Relaxed point defects in Ti5Os4 (R-3)

Each is one defect in a periodic cell, named by the atoms that it adds and removes. Nearby atoms may have rearranged, and its site needn't be the most stable one. Unless it was free, the lattice is the bulk crystal's, which may come from another functional.

One interstitial O atom (OOs16Ti20, net moment 1.4 μB), relaxed in r2SCAN with the lattice free:
37
Lattice="3.7872 -2.1873 -5.359 3.8056 2.157 5.3844 0.0709 -8.8578 10.8127" pbc="T T T"
Ti 3.761 -2.212 -2.677
Os 3.801 -2.23 0.044
Ti 6.328 -2.219 0.949
O 0.581 -1.059 0.87
Ti 2.482 -0.036 0.898
Ti 2.578 -4.431 0.972
Os 5.033 -0.027 1.802
Os 5.104 -4.437 1.857
Os 1.418 -2.433 1.999
Ti 3.834 -6.628 2.787
Ti 3.851 -2.244 2.758
Os 2.519 -0.024 3.6
Os 2.584 -4.474 3.692
Os 6.37 -2.254 3.66
Ti 5.076 -4.449 4.541
Ti 1.328 -2.221 4.545
Ti 5.056 -0.051 4.512
Ti 0.048 -4.45 5.434
Os 3.847 -2.247 5.443
Os 3.836 -6.644 5.451
Ti 2.599 -4.457 6.342
Ti 2.524 -8.776 6.371
Ti 6.349 -6.673 6.354
Os 5.068 -8.857 7.212
Os 1.295 -6.632 7.213
Os 5.116 -4.475 7.229
Ti 3.836 -6.65 8.12
Ti 3.835 -2.292 8.107
Os 2.543 -8.86 9.021
Os 6.363 -6.689 9.047
Os 2.584 -4.456 9.033
Ti 4.999 -8.895 9.898
Ti 1.353 -6.591 9.884
Ti 5.121 -4.496 9.912
Ti 7.48 -8.648 10.626
Os 3.819 -6.689 10.809
Ti 3.82 -6.706 13.411
